Relaxed surfaces of HfTaSc2N4 (P4/mmm)

Miller indices refer to the conventional cell with roughly a = 4.5 Å, c = 4.5 Å. A slab's termination, or an adsorbate's site, needn't be the most stable one. Unless it was free, the lattice is the bulk crystal's, which may come from another functional.

A (100) slab (2 Hf, 8 N, 4 Sc and 2 Ta atoms), relaxed in RPBE with the first 8 atoms held:
16
Lattice="4.4886 0 0 0 4.5111 0 0 0 21.7666" pbc="T T F"
N 2.244 0 6.212
N 0 2.256 6.253
Sc 2.244 2.256 6.307
Hf 0 0 6.372
N 0 0 8.506
Sc 2.244 0 8.506
Ta 0 2.256 8.506
N 2.244 2.256 8.506
Hf 0 0 10.746
Sc 2.244 2.256 10.749
N 2.244 0 10.805
N 0 2.256 10.778
Ta 0 2.256 12.842
N 0 0 13.044
Sc 2.244 0 13.009
N 2.244 2.256 13.053

A (100) slab (2 Hf, 8 N, 4 Sc and 2 Ta atoms), relaxed in RPBE with the first 8 atoms held:
16
Lattice="4.4886 0 0 0 4.5111 0 0 0 21.7666" pbc="T T F"
N 0 0 6.218
N 2.244 2.256 6.214
Sc 2.244 0 6.266
Ta 0 2.256 6.429
Hf 0 0 8.506
N 2.244 0 8.506
N 0 2.256 8.506
Sc 2.244 2.256 8.506
Sc 2.244 0 10.745
Ta 0 2.256 10.686
N 0 0 10.816
N 2.244 2.256 10.8
Hf 0 0 12.908
N 0 2.256 12.979
Sc 2.244 2.256 12.959
N 2.244 0 13.066

A (100) slab with CO added as an adsorbate (1 C, 4 Hf, 16 N, 1 O, 8 Sc and 4 Ta atoms), relaxed in RPBE with the first 16 atoms held:
34
Lattice="4.4886 4.5111 0 -4.4886 4.5111 0 0 0 21.7666" pbc="T T F"
N -2.244 4.511 6.212
N 2.244 4.511 6.212
Sc -2.244 2.256 6.307
N 0 2.256 6.253
Sc 2.244 2.256 6.307
N 0 6.767 6.253
Hf 0 0 6.372
Hf 0 4.511 6.372
N 0 0 8.506
N -2.244 2.256 8.506
Ta 0 2.256 8.506
N 2.244 2.256 8.506
Sc -2.244 4.511 8.506
N 0 4.511 8.506
Sc 2.244 4.511 8.506
Ta 0 6.767 8.506
N 0 6.767 10.718
N 0 2.256 10.808
N -2.244 4.511 10.838
N 2.244 4.511 10.838
Hf 0 4.552 10.778
Sc -2.22 6.767 10.799
Sc 2.22 6.767 10.798
Hf 0 8.982 10.779
Ta 0 2.256 12.857
N 0 0.082 13.02
N -2.174 2.256 13.05
N 0 4.429 13.02
N 2.174 2.256 13.05
Sc -2.244 4.511 13.077
Sc 2.244 4.511 13.077
Ta -0.001 6.767 13.075
C 0 6.767 15.14
O 0.004 6.766 16.318

A (100) slab with CO added as an adsorbate (1 C, 4 Hf, 16 N, 1 O, 8 Sc and 4 Ta atoms), relaxed in RPBE with the first 16 atoms held:
34
Lattice="4.4886 4.5111 0 -4.4886 4.5111 0 0 0 21.7666" pbc="T T F"
N 0 0 6.218
N -2.244 2.256 6.214
N 2.244 2.256 6.214
N 0 4.511 6.218
Sc -2.244 4.511 6.266
Sc 2.244 4.511 6.266
Ta 0 2.256 6.429
Ta 0 6.767 6.429
Hf 0 0 8.506
Sc -2.244 2.256 8.506
N 0 2.256 8.506
Sc 2.244 2.256 8.506
N -2.244 4.511 8.506
Hf 0 4.511 8.506
N 2.244 4.511 8.506
N 0 6.767 8.506
N 0 -0.001 10.753
Ta -0.001 2.177 10.75
N -2.244 2.256 10.81
N 2.243 2.256 10.81
Sc -2.272 4.511 10.78
N 0 4.511 10.781
Sc 2.272 4.511 10.781
Ta 0 6.846 10.751
Hf -0.001 4.512 12.886
Sc -2.244 2.256 12.998
N -0.001 2.293 12.952
Sc 2.243 2.256 12.998
N -2.21 4.511 13.042
N 2.209 4.511 13.043
Hf 4.487 4.51 13.041
N -0.001 6.73 12.952
C -0.003 9.012 15.307
O -0.005 9.001 16.473
